Relaxed structures from a DFT study of these cases:
- Ti in place of one Ir atom in the top plane of the Ir(111) surface
- Ti in place of one Ir atom 2.2 Å below the Ir(111) surface
- Ti in place of one Ir atom 4.4 Å below the Ir(111) surface

They can include metastable forms, forms that only their symmetry keeps from distorting, and reference structures, such as a clean host or a free molecule. Many lattices were held, and may come from another functional. Learned potentials proposed many of the starting structures, and made any amorphous part.

A slab (53 Ir and 1 Ti atoms), relaxed in rev-vdW-DF2 with the first 18 atoms held:
54
Lattice="8.1915 0 0 -4.0958 7.0941 0 0 0 24.6" pbc="T T F"
Ir 1.365 0.788 5.5
Ir 4.096 0.788 5.5
Ir 6.826 0.788 5.5
Ir 0 3.153 5.5
Ir 2.731 3.153 5.5
Ir 5.461 3.153 5.5
Ir -1.365 5.518 5.5
Ir 1.365 5.518 5.5
Ir 4.096 5.518 5.5
Ir 0 0 7.73
Ir 2.731 0 7.73
Ir 5.461 0 7.73
Ir -1.365 2.365 7.73
Ir 1.365 2.365 7.73
Ir 4.096 2.365 7.73
Ir -2.73 4.729 7.73
Ir 0 4.729 7.73
Ir 2.73 4.729 7.73
Ir 0.002 1.573 9.936
Ir 2.73 1.576 9.945
Ir 5.458 1.573 9.936
Ir -1.366 3.941 9.942
Ir 1.369 3.941 9.936
Ir 4.091 3.941 9.936
Ir -2.733 6.309 9.936
Ir 0.001 6.309 9.936
Ir 2.73 6.306 9.936
Ir -0.004 3.154 12.147
Ir 5.463 3.154 12.147
Ir -1.366 5.513 12.147
Ir 1.362 0.786 12.175
Ir 4.097 0.786 12.175
Ir 6.826 0.793 12.174
Ir 2.73 3.155 12.175
Ir 1.36 5.515 12.174
Ir 4.099 5.515 12.174
Ir 0.007 0.004 14.4
Ir 2.729 0.023 14.42
Ir 5.451 0.004 14.4
Ir -1.366 2.381 14.37
Ir 1.385 2.352 14.42
Ir 4.074 2.352 14.42
Ir -2.717 4.721 14.37
Ir -0.015 4.72 14.37
Ir 2.73 4.719 14.399
Ir 0.003 1.564 16.566
Ti 2.729 1.577 16.645
Ir 5.455 1.564 16.565
Ir -1.367 3.941 16.561
Ir 1.376 3.945 16.565
Ir 4.081 3.943 16.566
Ir -2.74 6.317 16.566
Ir 0.007 6.316 16.566
Ir 2.73 6.306 16.585

A slab (53 Ir and 1 Ti atoms), relaxed in rev-vdW-DF2 with the first 18 atoms held:
54
Lattice="8.1915 0 0 -4.0958 7.0941 0 0 0 24.6" pbc="T T F"
Ir 1.365 0.788 5.5
Ir 4.096 0.788 5.5
Ir 6.826 0.788 5.5
Ir 0 3.153 5.5
Ir 2.731 3.153 5.5
Ir 5.461 3.153 5.5
Ir -1.365 5.518 5.5
Ir 1.365 5.518 5.5
Ir 4.096 5.518 5.5
Ir 0 0 7.73
Ir 2.731 0 7.73
Ir 5.461 0 7.73
Ir -1.365 2.365 7.73
Ir 1.365 2.365 7.73
Ir 4.096 2.365 7.73
Ir -2.73 4.729 7.73
Ir 0 4.729 7.73
Ir 2.73 4.729 7.73
Ir 0.005 1.579 9.93
Ir 2.726 1.579 9.93
Ir 5.461 1.574 9.937
Ir -1.363 3.94 9.942
Ir 1.365 3.935 9.93
Ir 4.094 3.94 9.942
Ir -2.73 6.308 9.942
Ir 0.003 6.307 9.937
Ir 2.728 6.307 9.937
Ir 1.366 0.789 12.181
Ir 4.103 0.785 12.165
Ir 6.82 0.785 12.165
Ir 5.462 3.147 12.172
Ir 0 3.153 12.181
Ir 2.731 3.153 12.181
Ir -1.359 5.521 12.173
Ir 1.366 5.525 12.165
Ir 4.091 5.522 12.172
Ir 2.774 0.003 14.384
Ir 8.15 0.003 14.384
Ir 4.115 2.327 14.384
Ir 6.808 2.327 14.385
Ir 1.366 2.365 14.385
Ir -2.73 4.73 14.382
Ir 0.024 4.765 14.384
Ir 2.708 4.765 14.384
Ti 5.462 0.001 14.461
Ir -1.37 3.945 16.538
Ir 4.103 3.945 16.538
Ir -2.73 6.299 16.538
Ir 5.462 1.546 16.58
Ir -0.006 1.574 16.559
Ir 2.737 1.573 16.559
Ir 1.366 3.949 16.559
Ir 0.027 6.322 16.58
Ir 2.705 6.321 16.58

A slab (53 Ir and 1 Ti atoms), relaxed in rev-vdW-DF2 with the first 18 atoms held:
54
Lattice="8.1915 0 0 -4.0958 7.0941 0 0 0 24.6" pbc="T T F"
Ir 1.365 0.788 5.5
Ir 4.096 0.788 5.5
Ir 6.826 0.788 5.5
Ir 0 3.153 5.5
Ir 2.731 3.153 5.5
Ir 5.461 3.153 5.5
Ir -1.365 5.518 5.5
Ir 1.365 5.518 5.5
Ir 4.096 5.518 5.5
Ir 0 0 7.73
Ir 2.731 0 7.73
Ir 5.461 0 7.73
Ir -1.365 2.365 7.73
Ir 1.365 2.365 7.73
Ir 4.096 2.365 7.73
Ir -2.73 4.729 7.73
Ir 0 4.729 7.73
Ir 2.73 4.729 7.73
Ir -0.005 1.573 9.95
Ir 2.73 1.574 9.949
Ir 5.466 1.573 9.95
Ir -1.365 3.948 9.946
Ir 1.364 3.942 9.949
Ir 4.098 3.942 9.949
Ir -2.725 6.302 9.946
Ir -0.005 6.302 9.946
Ir 2.731 6.312 9.95
Ir 1.386 0.757 12.177
Ir 4.075 0.757 12.177
Ir 6.826 0.788 12.178
Ir -0.016 3.187 12.177
Ir 2.731 3.153 12.172
Ir 5.478 3.187 12.177
Ti -1.365 5.518 12.174
Ir 1.328 5.515 12.177
Ir 4.133 5.515 12.177
Ir -1.366 2.369 14.381
Ir 1.37 2.368 14.385
Ir 4.091 2.367 14.385
Ir -2.719 4.737 14.402
Ir -0.012 4.736 14.402
Ir 2.73 4.724 14.385
Ir -4.093 7.092 14.381
Ir -1.366 7.081 14.402
Ir 1.362 7.092 14.382
Ir 0.005 1.58 16.564
Ir 2.731 1.596 16.597
Ir 5.456 1.58 16.564
Ir -1.365 3.939 16.586
Ir 1.382 3.931 16.597
Ir 4.079 3.932 16.597
Ir -2.733 6.308 16.586
Ir 0.002 6.307 16.586
Ir 2.73 6.299 16.564
